Relaxed crystal structures

InS (I4/mcm), relaxed in HSE06:
{"group": "I4/mcm", "cell": {"a": 7.915, "c": 6.623}, "sites": [["In", "4a", 0, 0, 0.25], ["In", "4b", 0, 0.5, 0.25], ["S", "8h", 0.1658, 0.6658, 0]]}

InS3 (C2), relaxed in HSE06:
{"group": "C2", "cell": {"a": 20.786, "b": 5.646, "c": 4.023, "beta": 94.91}, "sites": [["In", "4c", 0.1957, 0, 0.2278], ["S", "4c", 0.2992, 0.2315, 0.2742], ["S", "4c", 0.1007, 0.2396, 0.1015], ["S", "4c", 0.0403, -0.0221, 0.8802]]}

In2S3 (Pm), relaxed in HSE06:
{"group": "Pm", "cell": {"a": 9.778, "b": 3.948, "c": 9.623, "beta": 117.99}, "sites": [["In", "1a", 0, 0, 0], ["In", "1b", 0.3737, 0.5, 0.3092], ["In", "1a", 0.0602, 0, 0.4081], ["In", "1b", 0.8093, 0.5, 0.5658], ["S", "1b", 0.1688, 0.5, 0.0248], ["S", "1a", 0.3338, 0, 0.4476], ["S", "1b", 0.0711, 0.5, 0.5763], ["S", "1a", 0.7931, 0, 0.7172], ["S", "1a", 0.8569, 0, 0.1439], ["S", "1b", 0.612, 0.5, 0.2974]]}

In4S5 (Pm), relaxed in HSE06:
{"group": "Pm", "cell": {"a": 8.489, "b": 3.92, "c": 9.796, "beta": 113.87}, "sites": [["In", "1a", 0, 0, 0], ["In", "1b", 0.281, 0.5, 0.3622], ["In", "1a", 0.3409, 0, 0.037], ["In", "1b", 0.5392, 0.5, 0.7783], ["S", "1b", 0.9809, 0.5, 0.1568], ["S", "1a", 0.4435, 0, 0.3254], ["S", "1b", 0.5215, 0.5, 0.0274], ["S", "1a", 0.7214, 0, 0.7716], ["S", "1b", 0.2498, 0.5, 0.5951]]}

In2S3 (Cm), relaxed in HSE06:
{"group": "Cm", "cell": {"a": 19.039, "b": 3.853, "c": 9.704, "beta": 119.27}, "sites": [["In", "2a", 0, 0, 0], ["In", "2a", 0.0327, 0, 0.6618], ["In", "2a", 0.3315, 0, 0.5722], ["In", "2a", 0.6282, 0, 0.4099], ["S", "2a", 0.1088, 0, 0.9429], ["S", "2a", 0.1427, 0, 0.5828], ["S", "2a", 0.4468, 0, 0.51], ["S", "2a", 0.4968, 0, 0.1647], ["S", "2a", 0.7475, 0, 0.3767], ["S", "2a", 0.8627, 0, 0.7724]]}

InS (P42/m), relaxed in HSE06:
{"group": "P4_2/m", "cell": {"a": 8.242, "c": 3.966}, "sites": [["In", "4j", 0.3329, 0.0293, 0], ["S", "4j", 0.2438, 0.1911, 0.5]]}

InS (Cmc21), relaxed in HSE06:
{"group": "Cmc2_1", "cell": {"a": 3.977, "b": 18.631, "c": 6.467}, "sites": [["In", "4a", 0, 0.0627, 0.373], ["In", "4a", 0, 0.6732, 0.9078], ["S", "4a", 0, 0.0638, -0.0129], ["S", "4a", 0, 0.6318, 0.4781]]}

In2S3 (I41md), relaxed in HSE06:
{"group": "I4_1md", "cell": {"a": 7.316, "c": 11.661}, "sites": [["In", "8b", 0, 0.2357, 0], ["S", "8b", 0, 0.2534, 0.2121], ["S", "4a", 0, 0, 0.6279]]}
